Relaxed surfaces of In3AsSe3 (Pmn21)

Miller indices refer to the conventional cell with roughly a = 4.2 Å, b = 16.6 Å, c = 5.9 Å. A slab's termination, or an adsorbate's site, needn't be the most stable one. Unless it was free, the lattice is the bulk crystal's, which may come from another functional.

A (100) slab (6 As, 18 In and 18 Se atoms), relaxed in r2SCAN+rVV10 with the first 14 atoms held:
42
Lattice="5.9128 0 0 0 16.5907 0 0 0 24.7392" pbc="T T F"
In 2.884 1.095 11.33
Se 1.621 3.385 11.33
Se 1.629 7.105 11.33
In 2.934 9.386 11.33
Se 1.324 11.329 11.33
In 2.931 13.28 11.33
As 1.488 15.479 11.33
As 4.444 1.112 13.409
In 5.887 3.311 13.409
Se 4.281 5.262 13.409
In 5.891 7.205 13.409
Se 4.586 9.485 13.409
Se 4.578 13.205 13.409
In 5.84 15.496 13.409
Se 1.919 11.432 6.317
As 1.211 15.503 6.786
Se 1.499 3.292 7.054
Se 1.459 7.304 7.111
In 2.484 1.042 7.545
In 2.664 13.512 7.517
In 2.638 9.429 7.642
In 0.017 3.365 9.142
As 4.46 1.123 9.227
Se 4.264 5.267 9.249
In 5.911 7.166 9.207
Se 4.584 13.22 9.232
In 5.906 15.537 9.152
Se 4.62 9.544 9.311
Se 1.664 7.047 15.428
Se 1.628 3.371 15.507
In 2.955 9.424 15.532
Se 1.307 11.324 15.49
As 1.503 15.467 15.513
In 2.95 1.054 15.587
In 2.973 13.226 15.597
In 5.594 7.162 17.097
In 5.62 3.078 17.223
In 5.441 15.548 17.195
Se 4.416 9.287 17.628
Se 4.455 13.298 17.685
As 4.167 1.088 17.953
Se 4.875 5.158 18.423

A (110) slab (6 As, 18 In and 18 Se atoms), relaxed in r2SCAN+rVV10 with the first 16 atoms held:
42
Lattice="5.9128 0 0 0 17.1042 0 0 0 26.0736" pbc="T T F"
Se 1.621 2.778 10.834
Se 4.578 12.809 11.205
Se 1.629 6.386 11.739
In 5.84 15.031 11.762
As 4.444 0.067 12.299
In 2.934 8.598 12.293
In 5.887 2.2 12.833
Se 1.324 10.483 12.766
In 2.931 12.375 13.24
Se 4.281 4.093 13.308
In 5.891 5.977 13.78
As 1.488 14.508 13.775
Se 4.586 8.189 14.335
In 2.884 16.649 14.312
Se 1.621 1.766 14.869
Se 4.578 11.797 15.24
Se 4.526 13.996 7.086
Se 1.543 7.462 7.716
As 4.186 1.193 7.891
In 5.484 16.075 8.103
Se 1.373 11.642 8.397
In 2.557 9.495 8.75
Se 4.274 5.138 9.04
In 3.039 13.439 9.094
In 5.516 2.979 9.196
In 0.012 6.952 9.696
As 1.52 15.545 9.731
In 2.959 0.575 10.169
Se 4.608 9.213 10.346
Se 1.651 5.362 15.728
In 0.002 14 15.904
As 4.476 16.134 16.342
In 2.968 7.623 16.378
In 2.56 11.597 16.878
In 0.083 1.137 16.98
Se 1.318 9.437 17.034
In 5.514 5.08 17.323
Se 4.329 2.934 17.677
In 2.528 15.604 17.971
As 1.23 13.382 18.182
Se 4.5 7.114 18.357
Se 1.57 0.58 18.988

A (121) slab (8 As, 24 In and 24 Se atoms), relaxed in r2SCAN+rVV10 with the first 19 atoms held:
56
Lattice="7.2294 0 0 -2.4425 17.9318 0 0 0 27.2224" pbc="T T F"
In 1.151 14.874 11.913
Se 4.923 8.155 12.025
As -0.029 17.224 11.98
In 4.727 16.935 12.729
As 6.028 1.349 12.823
In 2.375 7.962 12.758
Se 1.308 10.357 12.928
Se 4.673 12.129 13.465
In 3.555 1.029 13.56
In -1.239 9.98 13.585
Se 2.523 3.424 13.757
Se 5.895 5.225 14.311
Se 1.301 13.8 14.335
In -0.021 3.069 14.426
In -1.242 13.583 15.061
As 4.807 15.933 15.127
Se 2.529 6.864 15.173
In -0.018 6.671 15.905
In 2.334 15.644 15.877
Se 2.744 14.899 6.823
Se 3.783 7.936 7.751
Se -1.051 16.321 8.174
As 4.718 1.014 8.347
In 3.717 16.828 8.337
Se 0.213 9.333 8.705
In 2.653 13.579 8.864
As 1.19 2.693 9.208
In 2.436 0.345 9.441
In 3.468 6.254 9.515
In 5.046 9.336 9.504
Se 0.235 13.303 10.046
Se 3.741 11.55 10.111
In 6.074 2.161 10.206
In 1.207 10.884 10.391
Se 4.789 4.531 10.836
Se 1.292 6.359 11.017
Se 3.561 15.286 11.017
In 2.239 3.785 11.23
As 3.641 0.056 15.998
Se -1.138 9.094 16.028
In 3.597 8.609 16.82
Se 2.009 10.642 16.752
In -1.265 17.673 16.799
Se 0.1 2.118 16.947
Se -1.133 12.438 17.545
In 3.489 12.425 17.528
In 4.819 1.721 17.703
Se 3.293 3.736 17.854
Se 0.164 5.776 18.293
In 4.892 5.59 18.379
As 2.312 14.566 18.366
In -0.299 14.666 18.579
Se 3.644 7.669 19.15
In 3.613 16.621 19.39
As -1.071 16.929 19.413
Se 4.623 0.596 20.053

A (001) slab (8 As, 24 In and 24 Se atoms), relaxed in r2SCAN+rVV10 with the first 22 atoms held:
56
Lattice="8.3193 0 0 0 16.5907 0 0 0 26.2162" pbc="T T F"
Se 0 11.329 11.524
Se 4.16 11.329 11.524
As 0 15.479 11.687
As 4.16 15.479 11.687
Se 0 3.385 11.82
Se 4.16 3.385 11.82
Se 0 7.105 11.829
Se 4.16 7.105 11.829
In 0 1.095 13.083
In 4.16 1.095 13.083
In 0 9.386 13.133
In 4.16 9.386 13.133
In 0 13.28 13.13
In 4.16 13.28 13.13
Se 2.08 5.262 14.48
Se 6.239 5.262 14.48
As 2.08 1.112 14.644
As 6.239 1.112 14.644
Se 2.08 9.485 14.785
Se 6.239 9.485 14.785
Se 2.08 13.205 14.777
Se 6.239 13.205 14.777
In 0.002 1.084 8.294
Se 2.074 13.159 8.51
Se 6.242 13.157 8.517
As 2.466 1.031 8.55
As 5.858 1.034 8.557
Se 2.069 5.272 8.614
Se 6.222 5.287 8.624
Se 2.08 9.527 8.553
Se 6.238 9.533 8.551
In 0.001 11.344 8.894
In 4.153 11.35 8.894
In 2.108 3.221 10.149
In 2.075 7.324 10.113
In 6.248 7.343 10.116
In 2.096 15.392 10.068
In 6.223 15.389 10.069
In 6.212 3.228 10.15
In 2.051 3.325 16.138
In 6.255 7.165 16.136
In 6.155 15.506 16.147
In 1.967 15.584 16.074
In 6.261 3.301 16.181
In 2.333 7.032 16.235
In 1.211 10.398 17.316
Se 0.185 7.958 17.595
Se 0.037 2.928 17.726
Se 4.112 3.116 17.727
As 8.278 15.196 17.723
Se 4.318 7.326 17.799
As 4.022 15.512 17.75
In 3.224 13.11 18.061
Se 3.621 10.648 18.213
Se 0.508 12.89 18.315
In 2.424 1.249 19.119
